Relaxed structures from a DFT study of these cases:
- an O vacancy near the interface of amorphous HfO2 on amorphous InGaZn4O7
- an O vacancy with added NH near the interface of amorphous HfO2 on amorphous InGaZn4O7

They can include metastable forms and reference structures, such as a clean host or a free molecule. Learned potentials proposed many of the starting structures, and made any amorphous part.

A periodic cell (Ga11HHf40In11NO156Zn44, charge +2), relaxed in r2SCAN:
264
Lattice="11 0 0 0 11 0 0 0 26.5684" pbc="T T T"
O 4.433 8.56 0.002
O 2.968 6.391 0.575
O 10.961 7.087 0.596
In 1.469 2.541 0.83
O 6.761 8.977 0.905
O 9.704 9.477 0.939
Zn 7.303 7.117 1.123
Zn 0.103 10.803 1.06
O 1.884 9.976 1.196
O 6.159 5.543 1.301
Zn 2.86 8.343 1.261
Zn 5.851 1.8 1.44
O 1.245 4.488 1.445
O 5.157 10.971 1.502
In 7.962 10.523 1.581
Zn 4.378 5.936 1.919
O 10.819 1.578 2.008
Zn 3.296 0.045 2.075
Zn 10.146 7.882 2.216
O 7.741 1.447 2.313
O 2.586 1.833 2.461
Zn 5.514 9.168 2.47
O 5.321 3.265 2.576
O 8.844 4.114 2.677
Zn 6.873 4.35 2.699
O 4.211 7.806 2.734
Ga 9.253 2.353 2.763
O 8.381 7.237 2.798
Zn 1.418 5.165 3.205
O 3.398 5.445 3.606
O 7.014 9.947 3.583
Zn 0.936 1.826 3.698
In 3.676 3.2 3.748
O 0.055 6.468 3.685
O 10.233 9.135 3.939
O 3.94 10.529 3.948
In 8.982 5.676 4.129
Zn 5.73 0.207 4.375
O 1.665 3.51 4.436
Ga 3.666 7.133 4.432
Zn 8.15 8.632 4.41
O 9.906 1.848 4.499
O 7.018 4.859 4.63
O 2.162 8.31 4.56
Zn 10.085 10.912 4.691
Ga 0.375 7.908 4.798
O 4.979 2.031 5.027
O 1.233 0.277 5.06
Ga 2.696 10.01 5.136
Zn 6.308 3.339 5.486
O 8.192 7.175 5.681
O 4.993 7.386 5.668
Zn 0.931 4.617 5.932
O 9.945 4.902 5.872
Zn 9.477 3.009 6.091
Zn 6.45 6.123 6.088
O 8.873 10.43 6.127
O 2.183 5.981 6.44
O 5.96 10.812 6.391
Ga 1.147 1.303 6.622
O 0.016 7.905 6.594
Zn 4.638 1.274 6.767
O 7.692 2.403 6.756
Zn 5.302 8.957 6.763
Ga 7.628 0.491 6.942
O 0.358 2.905 6.941
O 5.303 4.491 6.903
O 3.252 9.5 6.851
In 9.381 6.524 7.314
Zn 10.105 9.522 7.34
O 2.82 1.134 7.387
Zn 3.639 5.243 7.433
Zn 1.861 7.528 7.622
O 0.228 0.13 7.735
O 7.56 5.519 8.048
O 6.294 8.304 8.392
Ga 2.578 10.41 8.401
O 5.199 1.999 8.518
In 6.539 3.649 8.454
Zn 0.583 3.815 8.719
O 10.64 5.52 8.691
O 7.678 0.239 8.759
O 9.345 8.346 8.754
O 3.512 6.84 8.862
O 1.515 8.954 8.935
O 2.545 4.07 8.955
Zn 3.301 2.3 9.177
Ga 0.203 0.86 9.441
Zn 4.578 8.337 9.468
O 4.175 10.235 9.522
Zn 5.758 0.508 9.593
In 6.65 6.465 9.681
O 2.018 0.758 9.806
O 10.597 2.514 9.812
In 7.669 9.313 9.829
O 5.329 4.846 10.123
In 10.875 8.848 10.274
Zn 8.251 1.344 10.418
In 3.295 5.461 10.416
Ga 10.183 5.841 10.402
O 10.095 10.8 10.397
O 7.314 3.083 10.456
O 8.368 6.086 10.907
O 5.99 8.087 10.945
O 4.075 1.978 11.098
O 0.489 7.002 11.079
O 6.888 10.96 11.112
In 3.318 10.948 11.373
Zn 5.562 3.306 11.476
O 8.922 8.786 11.512
Zn 8.366 4.234 11.675
O 10.381 4.487 11.657
Zn 10.694 2.563 11.793
O 1.628 9.777 11.84
Zn 2.113 7.952 12.008
O 2.337 4.604 12.133
O 3.775 6.94 12.081
Zn 2.678 2.703 12.247
Zn 9.329 10.566 12.237
O 9.023 1.543 12.304
Zn 8.318 7.301 12.594
Ga 5.177 8.082 12.701
O 4.621 10.018 12.75
Zn 0.55 5.646 12.832
O 0.978 1.719 12.954
Zn 6.437 10.852 12.989
O 5.052 4.024 13.255
Zn 3.631 5.399 13.454
O 6.557 6.999 13.485
Zn 1.046 10.751 13.489
O 8.191 4.081 13.605
O 1.456 7.272 13.673
O 6.481 1.66 13.823
O 9.695 6.567 13.836
O 10.266 9.946 13.815
O 3.26 1.766 13.897
Ga 8.253 2.239 13.893
O 0.198 4.154 14.221
Zn 6.504 5.019 14.198
O 7.28 9.606 14.264
Zn 10.756 8.112 14.35
O 4.587 8.299 14.644
Zn 4.166 10.29 14.786
Hf 4.863 2.402 14.91
Hf 1.506 2.563 14.91
O 2.169 9.998 14.934
O 9.334 1.452 15.147
O 3.207 5.878 15.285
Hf 2.596 7.806 15.337
Hf 9.461 5.175 15.357
Hf 8.878 10.328 15.391
Hf 6.682 7.849 15.525
N 0.515 4.402 15.667
H 1.165 5.196 15.661
O 7.524 5.963 15.704
O 3.129 3.221 15.947
O 5.569 4.033 15.912
O 4.9 0.668 16.008
O 0.724 7.701 16.103
O 8.598 8.37 16.125
O 0.932 1.349 16.239
O 8.374 3.711 16.204
O 10.495 9.937 16.508
O 7.688 0.393 16.641
O 5.411 6.538 16.937
Hf 3.802 4.843 17.023
O 5.98 9.082 16.989
Hf 1.466 10.38 16.998
O 3.021 8.864 17.07
Hf 8.915 2.046 17.248
O 9.825 6.013 17.198
Hf 6.895 4.74 17.452
Hf 10.252 8.007 17.486
Hf 5.978 0.06 17.711
O 10.347 3.417 18.055
Hf 4.566 7.963 18.139
O 3.081 6.334 18.237
O 2.232 0.663 18.272
O 10.266 0.886 18.324
O 7.469 2.91 18.379
Hf 0.999 2.203 18.51
O 5.135 4.299 18.453
O 0.605 9.292 18.582
O 2.499 3.783 18.684
O 7.791 5.91 18.853
O 4.806 9.877 18.946
O 8.901 8.675 18.951
O 7.549 0.339 19.11
O 5.145 1.479 19.112
Hf 9.763 5.105 19.202
O 0.317 6.807 19.267
Hf 9.365 10.638 19.684
O 5.689 7.443 19.786
Hf 4.248 3.163 19.939
Hf 1.933 5.629 19.897
Hf 7.757 7.603 20.249
O 0.798 1.84 20.438
Hf 7.334 2.067 20.445
O 0.319 4.406 20.354
Hf 1.15 8.741 20.401
O 8.828 3.714 20.466
Hf 4.418 10.987 20.535
O 2.795 7.481 20.635
O 2.495 10.225 20.69
O 9.134 1.233 20.906
O 5.89 3.46 21.031
O 9.162 6.402 20.954
O 10.957 10.311 21.045
O 3.374 4.718 21.093
O 3.41 1.664 21.161
O 8.419 9.536 21.33
O 6.221 0.524 21.394
Hf 10.323 2.847 21.502
Hf 4.73 7.435 21.638
Hf 1.668 0.668 21.921
O 4.81 9.464 21.863
O 6.798 7.926 22.124
O 0.036 8.012 22.1
O 1.312 5.885 22.307
O 5.616 5.863 22.522
Hf 6.704 10.004 22.627
O 7.615 2.476 22.66
Hf 10.036 6.139 22.745
O 1.478 3.039 22.775
O 10.854 1.057 22.945
Hf 10.011 9.877 22.885
Hf 6.398 4.072 22.988
Hf 2.712 4.493 23.022
O 10.214 4.101 23.093
O 1.597 9.717 23.128
O 3.636 7.455 23.367
O 8.132 5.464 23.465
Hf 1.612 7.651 23.471
O 4.489 3.457 23.58
O 8.33 10.806 23.603
O 9.016 8.025 23.696
O 2.375 0.956 23.866
Hf 7.107 7.103 24.124
O 5.71 0.622 24.242
Hf 0.479 2.356 24.528
O 6.192 8.943 24.45
Hf 7.695 1.474 24.592
O 0.022 6.715 24.593
O 2.447 5.666 24.711
Zn 9.095 4.072 24.836
O 10.731 9.703 24.843
Hf 4.056 1.873 24.868
O 9.51 2.081 25.038
O 7.135 3.534 24.971
Hf 1.86 10.37 25.14
O 5.637 6.054 25.186
O 2.107 8.327 25.342
Hf 3.933 7.068 25.405
O 2.344 2.964 25.508
O 10.955 4.093 25.671
Hf 9.882 8.099 25.723
O 3.689 0.024 25.804
O 8.168 7.085 25.927
Hf 5.585 10.179 26.024
O 0.799 0.903 26.074
O 7.283 0.392 26.304
Zn 5.926 4.371 26.286
Hf 1.086 5.63 26.329
O 5.038 2.626 26.414

A periodic cell (Ga11HHf40In11NO156Zn44, charge +2), relaxed in r2SCAN:
264
Lattice="11 0 0 0 11 0 0 0 26.5684" pbc="T T T"
O 4.404 8.572 0.056
O 2.936 6.421 0.618
O 10.927 7.105 0.577
In 1.477 2.541 0.811
O 6.749 8.976 0.919
O 9.699 9.496 0.899
Zn 7.301 7.117 1.118
Zn 0.113 10.806 1.06
O 6.158 5.542 1.311
Zn 2.853 8.354 1.344
O 1.87 9.974 1.277
Zn 5.866 1.793 1.427
O 1.245 4.48 1.454
O 5.154 10.974 1.501
In 7.962 10.52 1.582
Zn 4.389 5.965 1.935
O 10.835 1.585 1.998
Zn 3.299 0.055 2.083
Zn 10.141 7.913 2.195
O 7.761 1.448 2.305
O 2.604 1.851 2.441
Zn 5.511 9.171 2.497
O 5.359 3.245 2.582
O 8.867 4.12 2.657
Zn 6.896 4.351 2.693
Ga 9.271 2.357 2.752
O 8.39 7.248 2.787
O 4.222 7.8 2.784
Zn 1.441 5.162 3.208
O 3.419 5.429 3.607
O 7.027 9.957 3.584
Zn 0.956 1.834 3.68
In 3.702 3.198 3.739
O 0.08 6.481 3.657
O 10.247 9.151 3.912
O 3.973 10.543 3.944
In 9.012 5.685 4.106
Zn 5.756 0.233 4.373
O 1.692 3.506 4.432
Zn 8.168 8.646 4.409
O 9.927 1.857 4.49
Ga 3.66 7.098 4.486
O 7.057 4.861 4.622
O 2.181 8.32 4.55
Zn 10.11 10.923 4.686
Ga 0.393 7.926 4.764
O 1.263 0.284 5.039
O 5.002 2.04 5.033
Ga 2.725 10.016 5.121
Zn 6.342 3.341 5.471
O 8.225 7.182 5.665
O 5.024 7.373 5.679
O 9.988 4.915 5.846
Zn 0.976 4.638 5.918
Zn 9.516 3.023 6.081
Zn 6.49 6.12 6.083
O 8.898 10.417 6.114
O 2.266 6.009 6.366
O 5.989 10.825 6.386
Ga 1.187 1.322 6.594
O 0.057 7.912 6.564
O 7.728 2.406 6.748
Zn 5.349 8.963 6.733
Zn 4.679 1.295 6.782
O 3.291 9.491 6.832
Ga 7.663 0.492 6.931
O 0.404 2.926 6.921
O 5.344 4.479 6.897
In 9.425 6.536 7.285
Zn 10.153 9.524 7.328
O 2.853 1.13 7.368
Zn 3.676 5.235 7.419
Zn 1.917 7.555 7.572
O 0.245 0.152 7.691
O 7.606 5.517 8.023
In 6.585 3.64 8.439
O 6.346 8.316 8.364
Ga 2.626 10.419 8.373
O 5.217 2.003 8.55
O 10.72 5.554 8.642
O 7.7 0.25 8.746
Zn 0.633 3.829 8.707
O 9.404 8.344 8.745
O 3.558 6.848 8.821
O 2.603 4.073 8.924
O 1.548 8.975 8.894
Zn 3.33 2.299 9.208
Ga 0.229 0.871 9.394
Zn 4.614 8.355 9.424
O 4.186 10.241 9.538
Zn 5.771 0.51 9.633
In 6.689 6.476 9.645
O 2.043 0.758 9.779
O 10.639 2.523 9.771
In 7.727 9.327 9.791
O 5.385 4.843 10.113
Ga 10.226 5.882 10.342
In 10.951 8.873 10.277
O 10.112 10.818 10.349
Zn 8.331 1.331 10.397
O 7.365 3.06 10.433
In 3.354 5.491 10.391
O 8.409 6.101 10.866
O 5.989 8.086 10.903
O 0.509 7.014 11.088
O 6.946 10.957 11.1
O 4.125 1.916 11.18
Zn 5.609 3.279 11.437
In 3.226 10.905 11.378
O 10.429 4.481 11.536
O 8.971 8.826 11.482
Zn 8.46 4.215 11.592
Zn 10.846 2.565 11.763
O 1.555 9.712 11.863
O 2.405 4.61 12.042
O 3.773 6.912 12.111
Zn 2.108 7.919 12.128
Zn 9.438 10.586 12.227
O 9.153 1.565 12.281
Zn 2.711 2.725 12.252
Zn 8.37 7.347 12.526
Ga 5.167 8.065 12.648
O 1.185 1.581 12.779
Zn 0.565 5.598 12.776
O 4.594 9.991 12.757
Zn 6.44 10.8 12.935
O 5.169 4.05 13.24
O 6.62 7.087 13.401
O 8.255 4.098 13.549
Zn 3.575 5.283 13.503
Zn 1.032 10.697 13.637
O 6.584 1.654 13.701
O 1.434 7.129 13.746
Ga 8.353 2.256 13.835
O 9.651 6.548 13.82
O 0.431 4.001 13.926
Zn 6.561 5.162 13.882
O 10.19 9.89 13.87
O 3.245 2.396 14.164
O 7.145 9.632 14.321
Zn 10.746 8.06 14.361
O 4.56 8.121 14.636
Hf 5.071 2.372 14.835
O 2.275 9.665 14.837
Zn 4.199 10.129 14.837
Hf 1.372 2.465 14.952
O 9.31 1.476 15.175
N 0.05 4.166 15.338
Hf 9.18 5.284 15.362
O 3.081 5.615 15.368
Hf 2.588 7.618 15.414
Hf 8.777 10.315 15.402
O 0.92 0.693 15.49
Hf 6.549 7.849 15.54
O 7.219 5.886 15.62
H 0.726 4.837 15.722
O 4.85 0.647 15.917
O 5.189 3.811 16.134
O 8.504 8.283 16.077
O 8.139 3.732 16.214
O 0.68 7.835 16.15
O 7.575 0.461 16.593
O 10.281 9.908 16.634
O 2.174 3.118 16.691
Hf 1.347 10.2 16.854
O 5.369 6.579 17.016
O 5.871 9.122 16.974
O 9.761 5.991 17.126
O 2.968 8.771 17.113
Hf 8.788 2.094 17.242
Hf 3.469 4.635 17.2
Hf 6.673 4.753 17.484
Hf 10.146 7.979 17.523
Hf 5.893 0.087 17.715
O 1.979 0.649 17.995
O 10.315 3.478 18.017
Hf 4.491 7.93 18.199
O 10.203 0.987 18.263
O 2.96 6.274 18.282
O 7.349 2.926 18.416
Hf 0.977 2.274 18.478
O 4.97 4.331 18.568
O 0.469 9.294 18.616
O 7.735 5.887 18.81
O 8.794 8.679 18.93
O 4.774 9.875 18.969
O 7.513 0.339 19.063
O 5.052 1.492 19.143
O 2.428 3.806 19.062
Hf 9.672 5.091 19.205
O 0.22 6.762 19.248
Hf 9.369 10.647 19.604
O 5.649 7.412 19.828
Hf 4.217 3.2 20.104
Hf 1.841 5.633 20.061
Hf 7.701 7.632 20.278
O 0.773 1.877 20.428
Hf 7.307 2.049 20.436
Hf 1.123 8.788 20.401
O 8.766 3.686 20.464
O 0.182 4.461 20.466
O 2.441 10.302 20.601
Hf 4.392 10.977 20.563
O 2.755 7.527 20.65
O 9.102 1.204 20.861
O 9.062 6.393 20.981
O 10.91 10.331 21.039
O 5.914 3.465 21.096
O 3.402 1.658 21.246
O 3.454 4.865 21.231
O 8.38 9.536 21.298
O 6.197 0.52 21.404
Hf 10.265 2.826 21.515
Hf 4.704 7.386 21.674
Hf 1.631 0.7 21.907
O 4.748 9.442 21.877
O 0.01 8.005 22.075
O 6.751 7.963 22.141
O 1.306 5.885 22.318
O 5.714 5.888 22.613
O 7.662 2.463 22.683
Hf 10.03 6.103 22.731
Hf 6.641 10.014 22.661
O 1.502 3.068 22.783
Hf 9.942 9.854 22.84
O 10.824 1.093 22.928
Hf 6.439 4.056 23.03
O 10.215 4.063 23.127
Hf 2.73 4.511 23.119
O 1.634 9.714 23.064
O 3.606 7.377 23.381
O 8.164 5.44 23.538
Hf 1.586 7.67 23.462
O 4.508 3.463 23.6
O 8.297 10.786 23.607
O 8.979 8.024 23.67
O 2.349 0.966 23.853
Hf 7.067 7.084 24.11
O 5.702 0.604 24.231
Hf 0.467 2.38 24.513
O 6.14 8.922 24.475
Hf 7.706 1.463 24.611
O 10.997 6.72 24.57
O 2.414 5.675 24.775
O 10.733 9.688 24.776
Hf 4.05 1.858 24.86
Zn 9.09 4.074 24.885
O 7.121 3.509 25.006
O 9.508 2.072 25.069
Hf 1.838 10.383 25.091
O 5.6 6.065 25.232
O 2.104 8.354 25.318
Hf 3.901 7.091 25.448
O 2.341 2.975 25.477
O 10.945 4.093 25.698
Hf 9.854 8.107 25.691
O 3.665 0.014 25.791
O 8.147 7.095 25.916
Hf 5.563 10.169 26.048
O 0.8 0.902 26.061
O 7.263 0.389 26.312
Zn 5.889 4.368 26.299
O 5.006 2.616 26.417
Hf 1.058 5.639 26.365

A periodic cell (Ga11HHf40In11NO156Zn44, charge +4), relaxed in r2SCAN:
264
Lattice="11 0 0 0 11 0 0 0 26.5684" pbc="T T T"
O 4.428 8.646 0.074
O 2.997 6.386 0.545
O 0.015 7.072 0.619
In 1.458 2.554 0.891
O 6.776 9.002 0.942
O 9.747 9.477 0.961
Zn 0.141 10.817 1.116
Zn 7.345 7.155 1.216
O 1.916 10.009 1.229
O 6.195 5.585 1.284
Zn 2.868 8.356 1.344
O 1.249 4.523 1.425
Zn 5.921 1.843 1.465
O 5.189 0.024 1.554
In 7.997 10.526 1.631
Zn 4.401 5.931 1.921
O 10.834 1.58 2.037
Zn 3.321 0.062 2.133
Zn 10.192 7.863 2.259
O 7.763 1.445 2.373
O 2.604 1.84 2.493
O 5.325 3.325 2.531
Zn 5.525 9.149 2.531
O 8.878 4.121 2.681
Zn 6.904 4.381 2.693
Ga 9.275 2.361 2.809
O 8.423 7.249 2.844
O 4.212 7.784 2.764
Zn 1.434 5.16 3.197
O 3.418 5.42 3.581
O 7.042 9.93 3.605
Zn 0.963 1.822 3.744
O 0.082 6.468 3.689
In 3.708 3.211 3.752
O 10.276 9.135 3.948
O 3.981 10.511 3.973
In 9.025 5.671 4.157
Zn 5.773 0.218 4.37
O 1.687 3.518 4.43
O 9.943 1.839 4.528
Ga 3.648 7.073 4.484
O 2.184 8.312 4.547
Zn 8.199 8.654 4.485
O 7.063 4.852 4.621
Zn 10.133 10.904 4.715
Ga 0.407 7.902 4.81
O 5.015 2.026 5.008
O 1.267 0.262 5.09
Ga 2.728 9.992 5.152
Zn 6.359 3.322 5.46
O 8.25 7.157 5.711
O 5.034 7.359 5.651
Zn 0.995 4.62 5.927
O 10.008 4.897 5.898
Zn 9.529 3.005 6.118
Zn 6.5 6.114 6.082
O 8.889 10.364 6.111
O 2.29 6.012 6.308
O 5.987 10.804 6.391
O 0.074 7.882 6.608
Ga 1.171 1.277 6.66
O 7.736 2.372 6.743
Zn 5.355 8.94 6.709
Zn 4.657 1.27 6.752
Ga 7.668 0.461 6.925
O 0.411 2.901 6.945
O 5.351 4.458 6.87
O 3.272 9.438 6.866
In 9.447 6.493 7.344
Zn 10.153 9.499 7.345
O 2.849 1.076 7.41
Zn 3.681 5.215 7.372
Zn 1.969 7.565 7.541
O 0.184 0.151 7.756
O 7.62 5.457 8.018
O 6.342 8.265 8.332
In 6.574 3.593 8.403
Ga 2.639 10.372 8.437
O 5.231 1.952 8.512
O 7.74 0.205 8.748
Zn 0.621 3.79 8.721
O 2.592 4.033 8.846
O 10.687 5.497 8.772
O 3.536 6.8 8.788
O 9.402 8.309 8.757
O 1.551 8.927 8.927
Zn 3.319 2.262 9.185
Zn 4.606 8.291 9.376
Ga 0.244 0.825 9.479
Zn 5.791 0.445 9.56
In 6.678 6.391 9.615
O 4.223 10.185 9.551
O 2.055 0.684 9.84
In 7.701 9.25 9.769
O 10.723 2.501 9.89
O 5.327 4.811 10.095
In 3.271 5.411 10.327
In 10.939 8.776 10.267
Zn 8.261 1.322 10.367
O 7.33 3.048 10.4
Ga 10.222 5.794 10.485
O 10.204 10.72 10.457
O 8.383 6.057 10.897
O 6.014 7.987 10.852
O 4.05 1.964 11.076
O 6.929 10.882 11.093
O 0.497 6.982 11.206
Zn 5.56 3.238 11.379
In 3.372 10.931 11.423
O 8.877 8.745 11.502
Zn 8.328 4.22 11.64
O 10.36 4.469 11.801
Zn 10.787 2.571 11.857
O 1.686 9.716 11.916
O 2.277 4.497 12.016
O 3.731 6.854 12.017
O 9.085 1.529 12.192
Zn 9.237 10.526 12.183
Zn 2.111 7.9 12.256
Zn 2.724 2.645 12.397
Ga 5.16 7.962 12.523
Zn 8.259 7.27 12.566
O 4.638 9.803 12.697
Zn 0.546 5.636 12.903
Zn 6.421 10.668 12.941
O 0.968 1.769 13.203
O 4.994 3.836 13.196
Zn 3.602 5.262 13.263
Zn 0.813 10.738 13.283
O 8.004 4.046 13.533
O 6.449 6.964 13.476
O 3.466 1.27 13.705
O 6.508 1.499 13.667
Ga 8.217 2.217 13.705
O 9.72 6.597 13.79
O 10.147 9.869 13.827
O 1.54 7.131 13.931
Zn 6.342 4.908 14.172
Zn 10.866 8.112 14.396
O 7.07 9.517 14.41
O 0.748 4.33 14.618
O 4.303 8.275 14.744
Zn 3.977 10.243 14.691
Hf 4.954 2.176 14.765
O 9.152 1.284 14.952
O 1.862 10.565 15.028
O 3.309 5.452 15.094
Hf 1.712 1.633 15.232
Hf 8.741 10.22 15.382
N 10.926 4.616 15.467
Hf 8.997 5.868 15.542
Hf 6.223 7.85 15.546
O 3.131 2.864 15.767
O 6.999 5.938 15.816
Hf 2.704 7.253 15.767
O 5.557 3.742 15.943
O 4.971 0.523 15.96
O 8.68 8.007 15.979
O 8.508 3.926 16.202
O 0.775 7.992 16.222
O 0.165 2.249 16.264
H 0.072 4.071 16.348
O 10.303 9.95 16.605
O 7.806 0.397 16.736
O 4.771 6.778 16.811
Hf 3.671 4.489 16.861
Hf 9.118 2.103 16.956
Hf 1.365 9.997 17.01
O 2.999 8.844 17.138
O 6.129 9.046 17.142
O 9.934 6.076 17.294
O 1.945 0.864 17.365
Hf 6.855 4.444 17.535
O 2.377 5.969 17.51
Hf 10.145 8.054 17.62
Hf 6.061 0.096 17.725
O 10.362 3.578 18.183
O 7.551 2.741 18.31
Hf 4.527 8.082 18.339
O 10.151 0.974 18.371
Hf 0.842 2.238 18.448
O 5 4.384 18.411
O 2.477 3.594 18.494
O 7.737 5.752 18.737
O 0.436 9.411 18.751
O 4.725 10.006 18.879
O 8.788 8.701 18.984
O 5.135 1.498 19.058
O 7.476 0.225 19.274
Hf 9.647 5.152 19.313
O 0.313 6.949 19.329
Hf 1.916 5.605 19.541
Hf 9.369 10.674 19.709
O 3.052 7.523 19.791
Hf 4.244 3.143 19.902
O 5.708 7.493 19.896
O 0.818 1.874 20.419
O 0.339 4.597 20.445
Hf 7.643 7.779 20.434
Hf 4.429 0.024 20.54
Hf 7.361 2.035 20.488
O 8.835 3.72 20.52
Hf 1.141 8.614 20.469
O 2.468 10.184 20.613
O 3.138 4.569 20.805
O 5.905 3.518 20.947
O 9.049 6.487 20.932
O 9.171 1.263 20.956
O 3.369 1.647 21.13
O 10.923 10.236 21.124
O 8.312 9.514 21.413
O 6.162 0.602 21.466
Hf 10.407 2.944 21.553
Hf 4.436 7.462 21.674
O 4.767 9.525 21.82
Hf 1.653 0.617 21.894
O 2.29 6.639 21.93
O 0.019 7.907 22.159
O 6.591 7.89 22.305
O 4.944 5.681 22.398
O 7.508 2.526 22.677
Hf 6.561 10.072 22.75
Hf 9.733 6.293 22.819
O 10.917 1.211 22.893
O 1.485 3.399 22.881
Hf 6.373 4.16 22.927
Hf 2.997 4.699 22.858
Hf 9.938 9.917 22.946
O 10.057 4.335 23.063
O 1.599 9.752 23.138
O 7.799 5.683 23.242
O 4.507 3.442 23.559
Hf 1.611 7.716 23.562
O 3.743 7.924 23.572
O 8.303 10.893 23.587
O 2.35 1.043 23.841
O 8.971 8.1 23.775
O 5.735 0.608 24.253
Hf 7.085 7.252 24.34
Hf 0.632 2.403 24.525
Hf 7.704 1.551 24.634
O 2.468 5.814 24.55
O 0.002 6.708 24.57
O 6.227 9.048 24.589
O 10.726 9.736 24.839
Hf 4.068 1.93 24.897
O 9.581 2.079 24.948
O 7.276 3.692 24.939
Zn 9.213 4.031 24.918
O 5.616 6.09 25.144
Hf 1.888 10.414 25.187
Hf 3.954 7.192 25.438
O 2.021 8.371 25.468
O 2.44 2.97 25.637
O 0.044 4.091 25.652
O 3.693 0.092 25.814
Hf 9.959 8.132 25.803
O 8.253 7.088 26.014
O 0.83 0.919 26.09
Hf 5.593 10.278 26.131
O 7.338 0.447 26.34
O 5.245 2.619 26.331
Zn 6.028 4.42 26.284
Hf 1.153 5.659 26.306
